Relaxed structures from a DFT study of an ordered monolayer of the alkyne C20H38 (R-C≡CH → RCC* + ½ H2, R = octadecyl) on bare Au(111)

They can include metastable forms, forms that only their symmetry keeps from distorting, and reference structures, such as a clean host or a free molecule. Many lattices were held, and may come from another functional. Learned potentials proposed many of the starting structures, and made any amorphous part.

A free molecule (20 C and 38 H atoms), relaxed in rev-vdW-DF2:
58
pbc="F F F"
C -0.971 -0.004 -12.601
C -0.278 -0.002 -11.609
C 0.516 0.001 -10.39
C -0.343 -0.002 -9.112
C 0.503 0.003 -7.839
C -0.338 -0.002 -6.562
C 0.498 0.002 -5.282
C -0.346 -0.003 -4.007
C 0.486 -0.001 -2.724
C -0.358 -0.002 -1.451
C 0.473 0.001 -0.168
C -0.371 0.003 1.107
C 0.462 0.004 2.389
C -0.382 0.004 3.664
C 0.45 0.004 4.947
C -0.395 0.004 6.221
C 0.436 0.001 7.504
C -0.409 0.001 8.778
C 0.422 -0.006 10.062
C -0.436 -0.008 11.328
H -1.575 -0.006 -13.483
H 1.184 -0.88 -10.385
H 1.178 0.887 -10.386
H -1.007 0.879 -9.126
H -1 -0.889 -9.124
H 1.163 0.891 -7.839
H 1.174 -0.878 -7.839
H -0.998 -0.889 -6.564
H -1.008 0.878 -6.564
H 1.168 -0.878 -5.28
H 1.159 0.889 -5.279
H -1.015 0.878 -4.009
H -1.009 -0.889 -4.012
H 1.151 0.884 -2.721
H 1.153 -0.884 -2.72
H -1.023 -0.887 -1.453
H -1.026 0.88 -1.455
H 1.139 0.885 -0.166
H 1.14 -0.882 -0.163
H -1.036 0.887 1.103
H -1.037 -0.88 1.105
H 1.128 -0.88 2.393
H 1.128 0.888 2.392
H -1.048 0.888 3.661
H -1.049 -0.879 3.661
H 1.115 0.888 4.951
H 1.116 -0.88 4.951
H -1.06 0.889 6.218
H -1.061 -0.879 6.216
H 1.1 -0.884 7.507
H 1.104 0.884 7.509
H -1.078 -0.88 8.772
H -1.072 0.888 8.777
H 1.084 -0.891 10.06
H 1.089 0.875 10.066
H -1.09 -0.894 11.362
H -1.083 0.883 11.369
H 0.182 -0.013 12.239

A slab (20 Au, 40 C and 74 H atoms), relaxed in rev-vdW-DF2 with the first 10 atoms held:
134
Lattice="-1.4497 7.5328 0 -4.3491 -2.5109 0 0 0 54" pbc="T T F"
Au -4.349 -0.837 1
Au -1.45 -0.837 1
Au -2.899 1.674 1
Au -4.349 4.185 1
Au -1.45 4.185 1
Au -2.899 -1.674 3.367
Au -4.349 0.837 3.367
Au -1.45 0.837 3.367
Au -2.899 3.348 3.367
Au -1.45 5.859 3.367
Au -4.277 2.486 5.743
Au -2.845 5.007 5.704
Au -2.846 -0.03 5.757
Au -1.419 2.464 5.802
Au -5.744 5.008 5.782
Au -1.291 4.156 8.063
Au -4.214 -0.928 8.169
Au -4.218 4.117 8.178
Au -2.722 6.676 8.164
Au -2.713 1.671 8.276
C -2.828 4.992 9.592
C -3.431 0.645 9.9
C -3.933 -0.195 10.667
C -2.522 4.856 10.79
H -4.221 -2.141 11.385
C -4.512 -1.104 11.65
H -1.268 1.433 11.551
H -1.123 4.295 12.236
C -2.155 4.696 12.179
H -3.056 2.763 12.6
H -2.121 5.695 12.658
H -4.152 4.136 12.804
C -3.116 3.799 12.983
C -4.105 -0.808 13.107
H -3.025 -1.003 13.235
H -4.25 0.267 13.32
H -0.461 -0.203 13.846
H -1.646 1.098 13.959
C -0.571 0.87 14.097
C -2.801 3.857 14.475
H -1.756 3.54 14.65
H -2.852 4.914 14.806
H -3.662 1.957 15.064
H -4.785 3.32 15.153
C -3.737 3.025 15.349
C -4.546 -1.44 15.566
H -3.483 -1.709 15.72
H -4.626 -0.366 15.826
H -2.139 0.516 16.338
H -2.441 6.711 16.252
C -1.078 0.252 16.512
C -3.432 3.184 16.838
H -2.38 2.899 17.03
H -3.506 4.256 17.107
H -4.271 1.3 17.493
H -1.055 5.165 17.558
C -4.35 2.375 17.75
C -0.75 0.436 17.994
H -5.494 5.178 18.179
H -0.828 1.51 18.256
H -2.717 -0.099 18.724
H -3.031 6.083 18.659
C -1.662 -0.375 18.917
C -4.033 2.566 19.233
H -2.978 2.287 19.421
H -4.109 3.642 19.485
H -4.863 0.688 19.913
H -1.649 4.552 19.973
C -4.942 1.765 20.162
C -1.353 -0.19 20.403
H -1.75 7.065 20.599
H -1.432 0.885 20.661
H -3.324 -0.717 21.13
H -3.642 5.462 21.07
C -2.271 -0.995 21.324
C -4.619 1.966 21.641
H -3.563 1.69 21.828
H -4.697 3.043 21.889
H -1.096 2.6 22.33
H -2.233 3.951 22.388
C -1.176 3.677 22.576
C -1.959 -0.804 22.809
H -2.354 6.453 23.002
H -2.039 0.272 23.063
H -4.24 4.848 23.489
H -3.926 -1.332 23.55
C -2.87 -1.607 23.739
C -0.851 3.883 24.055
H -4.143 1.1 24.24
H -5.281 2.45 24.3
H -1.671 2.005 24.751
H -2.811 3.354 24.81
C -1.753 3.084 24.994
C -2.548 -1.408 25.22
H -2.939 5.855 25.405
H -2.63 -0.331 25.47
H -4.813 4.243 25.916
H -0.156 0.569 25.981
C -4.896 5.321 26.161
C -1.422 3.296 26.471
H -4.711 0.519 26.651
H -1.506 4.374 26.712
H -2.226 1.417 27.184
H -3.373 2.761 27.246
C -2.312 2.497 27.422
C -4.561 5.529 27.639
H -3.5 5.264 27.816
H -3.196 -0.926 27.884
H -0.712 -0.036 28.409
H -5.358 3.647 28.35
C -5.449 4.725 28.589
C -1.966 2.72 28.893
H -0.901 2.469 29.059
H -2.06 3.799 29.129
H -2.737 0.837 29.628
H -3.898 2.166 29.703
C -2.831 1.916 29.862
C -5.115 4.946 30.064
H -4.051 4.695 30.242
H -3.764 -1.509 30.303
H -1.256 -0.648 30.822
H -1.53 5.57 30.789
C -1.644 6.647 31.018
C -2.464 2.149 31.328
H -1.39 1.93 31.469
H -2.585 3.224 31.565
H -3.148 0.232 32.114
H -4.367 1.525 32.198
C -3.291 1.31 32.301
C -5.673 4.386 32.491
H -4.624 4.132 32.718
H -4.372 -2.087 32.756
H -1.966 6.295 33.154
H -3.009 1.506 33.348

A slab (20 Au, 40 C and 74 H atoms), relaxed in rev-vdW-DF2 with the first 10 atoms held:
134
Lattice="-1.4497 7.5328 0 -4.3491 -2.5109 0 0 0 54" pbc="T T F"
Au -4.349 -0.837 1
Au -1.45 -0.837 1
Au -2.899 1.674 1
Au -4.349 4.185 1
Au -1.45 4.185 1
Au -2.899 -1.674 3.367
Au -4.349 0.837 3.367
Au -1.45 0.837 3.367
Au -2.899 3.348 3.367
Au -1.45 5.859 3.367
Au -4.337 2.5 5.7
Au -2.881 5.012 5.747
Au -2.858 -0.058 5.785
Au -0.006 -0.003 5.798
Au -1.39 2.493 5.774
Au -4.253 4.204 8.046
Au -2.917 1.668 8.053
Au -1.452 4.124 8.136
Au -4.392 -0.831 8.238
Au -1.564 -0.762 8.378
C -1.543 5.893 9.554
C -3.949 -0.693 10.199
C -5.04 3.201 10.453
H -3.052 2.791 10.937
C -3.6 -0.549 11.368
C -4.045 2.795 11.43
H -4.263 1.739 11.663
H -3.636 4.643 12.477
C -3.969 3.621 12.724
C -3.288 -0.27 12.763
H -2.713 0.676 12.825
H -1.657 6.804 13.007
H -0.922 3.027 13.129
H -2.622 -1.043 13.187
H -3.172 3.167 13.341
C -5.267 3.661 13.533
C -4.552 -0.153 13.635
H -1.358 5.157 13.574
H -0.695 1.371 13.684
H -4.562 5.163 14.927
C -4.268 0.366 15.041
H -3.78 1.358 14.973
C -5.04 4.166 14.961
H -1.236 -0.106 15.338
H -1.899 3.666 15.397
H -3.54 -0.296 15.546
H -4.306 3.504 15.461
C -1.952 6.754 15.821
H -1.677 2.003 15.946
C -1.179 2.989 15.896
H -2.436 5.759 15.86
H -4.078 -1.815 17.203
C -1.677 7.241 17.246
H -4.766 1.969 17.265
C -0.912 3.492 17.313
H -2.203 0.498 17.637
H -5.301 4.05 17.732
H -2.896 4.275 17.671
H -4.539 0.307 17.812
C -1.479 -0.185 18.12
H -2.671 2.608 18.207
C -2.175 3.596 18.165
H -3.43 6.362 18.167
C -1.192 0.305 19.54
H -0.687 1.289 19.491
H -1.404 5.073 19.544
C -1.905 4.087 19.586
H -3.163 1.106 19.93
H -3.885 4.874 19.954
H -1.919 7.155 20.026
H -1.184 3.406 20.078
C -2.441 0.421 20.414
C -3.163 4.193 20.445
H -2.947 -0.562 20.464
H -3.662 3.206 20.489
C -2.152 0.911 21.834
H -1.647 1.895 21.785
H -2.383 5.668 21.819
C -2.886 4.683 21.864
H -4.124 1.711 22.224
H -4.861 5.478 22.241
H -1.43 0.227 22.318
H -2.165 4.001 22.354
C -3.401 1.026 22.708
C -4.14 4.795 22.729
H -3.906 0.043 22.758
H -4.643 3.81 22.775
C -3.11 1.517 24.127
H -2.606 2.501 24.077
C -3.854 5.285 24.147
H -3.35 6.269 24.099
H -4.377 -1.451 24.536
H -5.083 2.313 24.521
H -2.387 0.833 24.61
H -3.131 4.602 24.632
C -4.358 1.631 25.004
C -5.103 5.399 25.02
H -4.861 0.646 25.056
H -5.606 4.415 25.073
C -3.354 -1.641 26.435
H -2.85 -0.657 26.38
C -4.064 2.124 26.421
H -3.563 3.109 26.369
H -0.973 1.668 26.848
H -1.689 5.424 26.816
H -3.336 1.443 26.903
H -4.076 5.209 26.914
C -0.243 0.986 27.323
C -0.96 4.745 27.3
H -0.746 0.002 27.383
H -1.459 3.759 27.357
C -4.274 -1.029 28.733
H -3.778 -0.043 28.668
C -5.017 2.734 28.715
H -4.516 3.719 28.659
H -2.634 6.046 29.091
H -3.532 -1.706 29.199
H -4.291 2.056 29.203
H -1.898 2.252 29.175
C -1.146 1.589 29.646
H -2.424 4.382 29.633
C -1.919 5.364 29.586
H -1.63 0.599 29.736
H -4.687 0.6 30.945
C -0.809 2.117 31.04
H -5.451 4.317 30.982
C -1.63 5.861 31.001
H -4.393 -1.046 31.501
H -2.8 2.861 31.53
H -0.994 5.152 31.553
H -2.557 5.998 31.582
C -2.026 2.204 31.959
H -2.479 1.211 32.109
H -1.761 2.605 32.95

A slab (20 Au, 40 C and 74 H atoms), relaxed in rev-vdW-DF2 with the first 10 atoms held:
134
Lattice="-1.4497 7.5328 0 -4.3491 -2.5109 0 0 0 54" pbc="T T F"
Au -4.349 -0.837 1
Au -1.45 -0.837 1
Au -2.899 1.674 1
Au -4.349 4.185 1
Au -1.45 4.185 1
Au -2.899 -1.674 3.367
Au -4.349 0.837 3.367
Au -1.45 0.837 3.367
Au -2.899 3.348 3.367
Au -1.45 5.859 3.367
Au -4.313 2.532 5.744
Au -1.414 2.51 5.703
Au -2.86 0.003 5.781
Au -5.77 5.032 5.756
Au -2.904 5.017 5.802
Au -1.366 4.262 8.06
Au -4.246 -0.747 8.169
Au -1.426 -0.748 8.168
Au -2.86 1.746 8.173
Au -4.23 4.283 8.279
C -1.424 2.537 9.586
C -5.476 4.164 9.901
C -2.084 6.631 10.692
C -1.375 2.811 10.799
H -2.482 -0.235 11.418
H -3.667 5.56 11.552
C -3.161 6.54 11.671
C -1.307 3.141 12.204
H -1.09 4.223 12.313
H -3.428 3.376 12.621
H -4.795 0.098 12.656
H -2.831 1.721 12.799
C -2.578 2.777 12.997
C -2.712 6.727 13.134
H -0.894 0.227 13.278
H -1.852 6.064 13.344
H -3.269 -0.473 13.865
H -4.185 5.381 13.959
C -2.397 -1.108 14.113
C -2.37 2.992 14.494
H -2.114 4.051 14.686
H -1.485 2.407 14.817
H -4.45 3.194 15.069
H -3.832 1.539 15.153
C -3.564 2.593 15.357
C -2.047 -0.902 15.588
H -1.746 0.149 15.757
H -2.613 6.016 15.849
H -4.09 -0.646 16.251
H -4.959 5.222 16.334
C -3.208 -1.262 16.518
C -3.287 2.769 16.849
H -3.009 3.822 17.05
H -2.397 2.167 17.124
H -4.738 1.322 17.547
H -5.344 2.981 17.483
C -4.456 2.374 17.748
C -2.903 -1.08 18.005
H -2.617 -0.028 18.2
H -3.468 5.844 18.275
H -0.611 1.656 18.641
H -0.013 -0.005 18.707
C -4.075 -1.466 18.91
C -4.152 2.545 19.235
H -3.867 3.596 19.433
H -3.262 1.938 19.497
H -1.252 3.614 19.943
H -1.855 5.274 19.882
C -0.966 4.664 20.143
C -3.782 -1.299 20.401
H -3.497 -0.25 20.607
H -4.347 5.623 20.669
H -1.492 1.429 21.036
H -0.891 -0.232 21.095
C -0.606 0.818 21.301
C -5.007 2.324 21.63
H -4.719 3.374 21.828
H -4.12 1.714 21.891
H -2.113 3.397 22.34
H -2.709 5.059 22.28
C -1.822 4.446 22.539
C -0.308 0.981 22.792
H -4.368 -0.481 22.997
H -3.773 -2.143 23.056
H -2.362 1.206 23.439
H -1.767 -0.457 23.496
C -1.477 0.592 23.699
C -1.511 4.615 24.025
H -1.218 5.664 24.223
H -4.973 1.491 24.284
H -2.967 3.183 24.744
H -3.558 4.847 24.686
C -2.672 4.231 24.941
C -1.167 0.757 25.187
H -0.283 0.141 25.446
H -0.871 1.805 25.387
H -3.214 0.994 25.85
H -2.627 -0.672 25.908
C -2.33 0.376 26.104
C -2.349 4.401 26.425
H -2.05 5.449 26.617
H -1.463 3.784 26.677
H -4.388 4.647 27.107
H -3.807 2.979 27.162
C -3.504 4.026 27.353
C -2.007 0.546 27.589
H -1.125 -0.075 27.844
H -1.704 1.593 27.782
H -3.474 -0.869 28.322
H -4.047 0.802 28.268
C -3.166 0.176 28.516
C -3.161 4.199 28.832
H -2.845 5.244 29.014
H -2.279 3.572 29.076
H -5.187 4.474 29.539
H -4.626 2.8 29.601
C -4.307 3.845 29.779
C -2.831 0.34 29.999
H -1.956 -0.293 30.247
H -2.513 1.383 30.191
H -4.321 -1.05 30.72
H -4.857 0.631 30.692
C -3.991 -0.016 30.93
C -3.945 4.026 31.254
H -3.595 5.062 31.413
H -3.082 3.376 31.496
H -1.607 6.905 32.011
H -1.111 5.198 32.077
C -5.103 3.722 32.203
C -3.638 0.122 32.411
H -2.807 -0.549 32.686
H -3.324 1.152 32.651
H -4.494 -0.126 33.058
H -4.809 3.85 33.257

A slab (20 Au atoms), relaxed in rev-vdW-DF2 with the first 10 atoms held:
20
Lattice="-1.4497 7.5328 0 -4.3491 -2.5109 0 0 0 54" pbc="T T F"
Au -4.349 -0.837 1
Au -1.45 -0.837 1
Au -2.899 1.674 1
Au -4.349 4.185 1
Au -1.45 4.185 1
Au -2.899 -1.674 3.367
Au -4.349 0.837 3.367
Au -1.45 0.837 3.367
Au -2.899 3.348 3.367
Au -1.45 5.859 3.367
Au -2.838 -0.017 5.745
Au -4.288 2.495 5.746
Au -1.389 2.494 5.746
Au -5.738 5.005 5.746
Au -2.838 5.005 5.745
Au -4.255 -0.858 8.17
Au -2.805 1.653 8.171
Au -4.255 4.164 8.17
Au -1.355 4.164 8.17
Au -2.804 6.675 8.169

A slab (12 Au, 20 C and 37 H atoms), relaxed in rev-vdW-DF2 with the first 6 atoms held:
69
Lattice="0 5.0219 0 -4.3491 -2.5109 0 0 0 54" pbc="T T F"
Au -1.45 -0.837 1
Au -2.899 1.674 1
Au 0 1.674 1
Au -2.899 -1.674 3.367
Au -1.45 0.837 3.367
Au 0 3.348 3.367
Au -0.008 0.019 5.75
Au -1.456 2.51 5.733
Au -2.877 -0.021 5.791
Au -2.882 1.735 8.094
Au -1.565 -0.775 8.248
Au -0.051 1.629 8.164
C -0.212 3.424 9.622
C -3.907 0.807 10.678
H -2.124 0.168 11.554
H -2.11 2.651 11.685
C -3.051 0.706 11.844
C -2.684 2.081 12.437
H -3.539 0.086 12.621
H -3.615 2.649 12.623
H -0.961 1.377 13.541
C -1.893 1.943 13.736
H -0.959 3.897 13.68
C -1.55 3.282 14.385
H -2.469 1.33 14.455
H -2.486 -1.174 14.565
H -4.208 0.055 15.534
H -4.191 2.569 15.673
C -0.794 3.136 15.704
H -1.393 2.522 16.404
C -0.455 4.471 16.365
H -1.388 0.025 16.524
H -3.14 1.228 17.54
H -3.107 -1.277 17.673
C -4.071 1.808 17.697
C -3.73 -1.882 18.36
H -0.339 3.712 18.387
H -0.311 1.212 18.511
H -2.079 2.401 19.549
H -2.04 -0.101 19.679
C -3.008 2.985 19.698
C -2.667 -0.706 20.364
H -3.633 2.381 20.384
H -3.597 -0.122 20.511
H -1.021 3.573 21.557
C -1.95 -0.863 21.704
H -0.977 1.071 21.689
H -2.578 -1.466 22.387
C -1.606 0.467 22.372
H -2.535 1.053 22.519
H -4.314 2.226 23.565
H -4.262 -0.276 23.712
C -0.893 0.304 23.713
H -1.524 -0.3 24.393
C -0.547 1.63 24.388
H -1.475 2.218 24.535
H -3.261 -1.642 25.584
C -4.19 -1.056 25.732
H -3.208 0.874 25.762
C -3.851 0.263 26.424
H -0.476 0.843 26.401
H -0.43 3.361 26.565
H -2.23 -0.503 27.631
C -3.161 0.077 27.776
H -2.187 2.029 27.847
H -3.803 -0.541 28.43
C -2.84 1.398 28.472
H -3.76 1.973 28.671
H -2.331 1.237 29.435

A slab (12 Au, 20 C and 37 H atoms), relaxed in rev-vdW-DF2 with the first 6 atoms held:
69
Lattice="0 5.0219 0 -4.3491 -2.5109 0 0 0 54" pbc="T T F"
Au -1.45 -0.837 1
Au -2.899 1.674 1
Au 0 1.674 1
Au -2.899 -1.674 3.367
Au -1.45 0.837 3.367
Au 0 3.348 3.367
Au -4.348 -2.503 5.728
Au -2.931 0.023 5.747
Au -1.432 2.479 5.8
Au -1.536 -0.82 8.042
Au -2.991 1.62 8.167
Au -0.165 1.737 8.315
C -3.774 -1.933 9.829
C -3.421 2.377 10.782
H -2.965 0.515 11.62
H -0.862 1.834 11.779
C -3.009 1.58 11.926
C -1.656 2.003 12.527
H -3.793 1.64 12.705
H -1.677 3.09 12.729
H -1.367 0.152 13.608
H -3.55 -1.087 13.761
C -1.358 1.24 13.817
H -2.178 1.411 14.542
C -0.031 1.62 14.467
H -0.016 2.712 14.653
H -4.149 2.303 15.606
H -1.963 3.549 15.738
C -4.121 -1.625 15.783
C -2.793 -1.254 16.438
H -0.601 1.094 16.487
H -2.76 -0.159 16.605
H -2.585 1.952 17.6
H -0.385 3.185 17.718
C -2.545 3.048 17.763
C -1.214 3.415 18.415
H -3.371 -1.747 18.464
H -1.175 -0.511 18.573
H -1.015 1.608 19.59
H -3.162 0.32 19.707
C -0.973 2.704 19.746
C -3.992 0.558 20.401
H -1.802 2.938 20.442
H -3.948 1.655 20.554
H -3.802 -1.244 21.583
C -3.757 -0.148 21.735
H -1.597 -0.027 21.703
C -2.428 0.217 22.393
H -0.239 2.602 22.428
H -2.382 1.314 22.541
H -2.246 3.441 23.584
C -2.201 -0.484 23.732
H -0.039 4.658 23.718
H -3.036 -0.241 24.418
C -0.877 -0.118 24.399
H -0.833 0.98 24.544
H -0.707 3.11 25.597
C -0.666 4.207 25.743
H -2.852 1.816 25.763
H -1.51 -0.571 26.416
C -3.701 2.067 26.428
H -3.658 -1.856 26.565
H -3.539 0.285 27.641
C -3.507 1.382 27.782
H -1.33 1.52 27.842
H -0.012 4.139 28.439
C -2.2 1.772 28.469
H -2.163 2.857 28.661
H -2.079 1.257 29.435

A slab (12 Au, 20 C and 37 H atoms), relaxed in rev-vdW-DF2 with the first 6 atoms held:
69
Lattice="0 5.0219 0 -4.3491 -2.5109 0 0 0 54" pbc="T T F"
Au -1.45 -0.837 1
Au -2.899 1.674 1
Au 0 1.674 1
Au -2.899 -1.674 3.367
Au -1.45 0.837 3.367
Au 0 3.348 3.367
Au -2.911 0.006 5.71
Au -4.34 -2.489 5.776
Au -1.451 2.491 5.775
Au -1.434 4.175 8.072
Au -2.904 1.705 8.196
Au -0.052 1.64 8.278
C -3.074 0.006 9.684
C -2.442 -0.064 10.754
H -0.687 4.381 11.731
H -0.719 1.854 11.781
C -1.631 -0.104 11.956
C -1.303 1.289 12.529
H -2.149 -0.703 12.732
H -2.247 1.846 12.682
H -3.949 -1.897 13.68
H -3.951 0.623 13.778
C -0.537 1.181 13.847
C -0.205 2.529 14.482
H -1.125 0.578 14.565
H -1.141 3.099 14.643
H -2.879 -0.692 15.658
C -3.812 -0.113 15.812
H -2.859 1.829 15.762
C -3.472 1.226 16.46
H -0.073 1.796 16.513
H -0.054 4.317 16.615
H -1.808 0.5 17.637
H -1.77 3.02 17.747
C -2.737 1.085 17.791
C -2.39 2.421 18.442
H -3.353 0.486 18.489
H -3.319 3.006 18.594
H -0.734 1.688 19.627
H -0.691 4.208 19.735
C -1.662 2.275 19.776
C -1.314 3.61 20.429
H -2.283 1.678 20.471
H -2.242 -0.824 20.577
H -4.012 0.361 21.616
H -3.96 -2.141 21.726
C -0.589 3.462 21.764
C -0.238 4.796 22.418
H -1.215 2.867 22.458
H -1.163 0.365 22.567
H -2.939 1.54 23.605
H -2.875 -0.967 23.735
C -3.864 2.131 23.755
C -3.512 -1.563 24.418
H -0.143 4.043 24.444
H -0.086 1.543 24.562
H -1.873 2.705 25.611
H -1.814 0.195 25.784
C -2.802 3.29 25.76
C -2.461 -0.412 26.448
H -3.434 2.679 26.432
H -3.387 0.18 26.586
H -0.84 3.847 27.656
C -1.771 -0.595 27.8
H -0.793 1.354 27.87
H -2.413 -1.213 28.454
C -1.45 0.726 28.495
H -2.369 1.304 28.689
H -0.945 0.566 29.461

A slab (12 Au atoms), relaxed in rev-vdW-DF2 with the first 6 atoms held:
12
Lattice="0 5.0219 0 -4.3491 -2.5109 0 0 0 54" pbc="T T F"
Au -1.45 -0.837 1
Au -2.899 1.674 1
Au 0 1.674 1
Au -2.899 -1.674 3.367
Au -1.45 0.837 3.367
Au 0 3.348 3.367
Au -2.903 0.002 5.749
Au -0.003 0.001 5.748
Au -1.453 2.512 5.747
Au -1.462 -0.833 8.153
Au -2.913 1.678 8.155
Au -0.013 1.679 8.154

A slab (28 Au, 40 C and 74 H atoms), relaxed in rev-vdW-DF2 with the first 14 atoms held:
142
Lattice="-2.8994 10.0437 0 -4.3491 -2.5109 0 0 0 54" pbc="T T F"
Au -4.349 -0.837 1
Au -1.45 -0.837 1
Au -2.899 1.674 1
Au -4.349 4.185 1
Au -1.45 4.185 1
Au -5.799 6.696 1
Au -2.899 6.696 1
Au -2.899 -1.674 3.367
Au -4.349 0.837 3.367
Au -1.45 0.837 3.367
Au -5.799 3.348 3.367
Au -2.899 3.348 3.367
Au -4.349 5.859 3.367
Au -2.899 8.37 3.367
Au -4.318 2.497 5.714
Au -4.341 7.534 5.741
Au -4.301 -2.468 5.835
Au -2.877 0.002 5.752
Au -1.431 2.499 5.772
Au -5.83 5.034 5.776
Au -2.89 5.052 5.754
Au -4.366 4.135 8.089
Au -1.536 4.214 8.07
Au -4.251 9.248 8.114
Au -2.817 1.688 8.151
Au -5.743 6.642 8.211
Au -4.268 -0.909 8.361
Au -2.816 6.643 8.397
C -4.259 0.756 9.657
C -4.263 7.426 9.708
C -4.745 1.479 10.556
C -4.578 8.021 10.756
H -4.171 4.158 11.05
H -1.912 5.288 11.172
H -0.91 0.522 11.365
H -3.073 -0.734 11.583
C -5.303 2.375 11.56
C -2.113 -1.211 11.869
C -4.394 3.559 11.954
C -1.11 -0.107 12.254
H -3.428 3.167 12.323
H -5.557 1.799 12.471
H -3.046 9.473 12.537
H -5.972 4.891 12.59
H -3.842 6.2 12.799
H -5.224 8.201 12.752
C -5.064 4.425 13.023
H -4.702 -0.083 13.072
H -2.591 1.234 13.056
C -1.661 0.74 13.397
C -4.16 5.512 13.606
H -5.419 3.776 13.849
C -0.689 1.795 13.914
H -3.231 5.047 13.992
H -1.96 0.082 14.235
H -4.125 -1.212 14.298
H -5.759 6.767 14.361
H -3.588 8.072 14.548
H -2.207 3.158 14.632
H -4.347 1.871 14.7
C -4.825 6.302 14.736
C -1.288 2.671 15.012
C -3.929 7.382 15.344
C -4.678 1.226 15.537
H -5.147 5.603 15.533
H -3.008 6.911 15.741
H -3.759 0.737 15.915
H -1.619 2.031 15.853
H -2.632 -1.394 16.065
H -0.478 -0.088 16.245
H -3.995 3.806 16.33
H -1.852 5.092 16.256
C -4.604 8.185 16.457
C -5.282 2.094 16.637
C -3.71 9.273 17.051
C -4.326 3.16 17.167
H -4.935 7.5 17.261
H -2.784 8.81 17.448
H -3.407 2.671 17.547
H -1.264 3.96 17.474
H -2.41 0.503 17.765
H -4.608 -0.698 17.933
H -5.85 4.514 17.887
H -3.648 5.741 17.975
C -1.482 0.042 18.159
C -4.933 4.025 18.269
C -0.585 1.132 18.743
C -3.98 5.09 18.807
H -1.811 -0.638 18.969
H -4.005 -1.84 19.134
H -5.267 3.377 19.103
H -3.062 4.603 19.188
H -2.18 2.405 19.465
H -5.514 6.432 19.531
H -4.379 1.206 19.63
H -3.323 7.677 19.627
C -1.251 1.943 19.854
C -4.593 5.949 19.912
C -4.701 0.52 20.438
C -3.649 7.02 20.455
H -1.576 1.262 20.663
H -4.924 5.296 20.744
H -3.771 0.058 20.824
H -2.727 6.538 20.835
H -1.949 4.295 21.172
H -5.194 8.348 21.183
H -4.15 3.102 21.34
H -3.011 9.607 21.307
C -5.367 1.323 21.555
C -4.272 7.866 21.565
C -4.47 2.411 22.145
C -3.337 8.937 22.125
H -1.337 3.146 22.361
H -4.603 7.203 22.388
H -3.539 1.95 22.529
H -6.763 5.945 22.503
H -1.991 0.208 22.856
H -6.069 3.672 22.878
H -4.156 -1.049 23.031
H -3.926 4.987 23.069
C -1.074 -0.281 23.242
C -5.141 3.207 23.264
C -4.498 -1.73 23.834
C -4.247 4.289 23.867
H -4.315 9.087 24.049
H -5.466 2.514 24.063
H -6.482 7.828 24.225
H -3.317 3.826 24.251
H -1.713 2.087 24.555
H -5.856 5.526 24.611
H -3.866 0.839 24.777
H -3.712 6.882 24.792
C -0.802 1.597 24.95
C -4.92 5.078 24.991
C -4.22 0.137 25.549
C -4.025 6.17 25.573
H -1.15 0.912 25.745
H -5.224 4.379 25.792
H -3.33 -0.334 25.998
H -3.109 5.741 26.011
H -4.72 0.725 26.336
H -4.539 6.742 26.363
